Relaxed structures from a DFT study of gaseous As(tBu); name: (tert-butyl)arsenic

They can include metastable forms and fragments. An ion may have rearranged or come apart. Learned potentials proposed many of the starting structures.

The neutral form of As(tBu) (1 As, 4 C and 9 H atoms, triplet), relaxed in ωB97X-D3(BJ):
14
pbc="F F F"
As 1.526 -1.369 -1.14
C 0.065 1.092 -0.966
C 0.237 -0.213 -0.177
C -1.102 -0.953 -0.073
C 0.794 0.081 1.222
H -0.323 0.903 -1.98
H -0.651 1.757 -0.449
H 1.018 1.635 -1.063
H -0.999 -1.901 0.48
H -1.841 -0.329 0.461
H -1.515 -1.185 -1.068
H 0.937 -0.845 1.802
H 1.763 0.603 1.171
H 0.092 0.725 1.782

The cation of As(tBu) (1 As, 4 C and 9 H atoms, charge +1, doublet), relaxed in ωB97X-D3(BJ):
14
pbc="F F F"
As 0.986 -1.686 -0.846
C 0.128 1.103 -1.048
C 0.234 -0.082 -0.089
C -1.002 -1.002 -0.088
C 0.741 0.282 1.305
H -0.204 0.803 -2.054
H -0.598 1.828 -0.647
H 1.098 1.612 -1.139
H -0.823 -2.093 -0.514
H -1.357 -1.26 0.92
H -1.796 -0.673 -0.773
H 0.841 -0.596 1.96
H 1.718 0.782 1.24
H 0.033 0.984 1.775

The anion of As(tBu) (1 As, 4 C and 9 H atoms, charge -1, doublet), relaxed in ωB97X-D3(BJ):
14
pbc="F F F"
As 1.554 -1.434 -1.159
C 0.051 1.097 -0.948
C 0.258 -0.22 -0.188
C -1.086 -0.95 -0.079
C 0.775 0.093 1.221
H -0.333 0.904 -1.962
H -0.665 1.765 -0.419
H 1.005 1.638 -1.062
H -0.976 -1.891 0.485
H -1.844 -0.32 0.436
H -1.479 -1.203 -1.078
H 0.902 -0.834 1.803
H 1.759 0.59 1.179
H 0.078 0.765 1.77
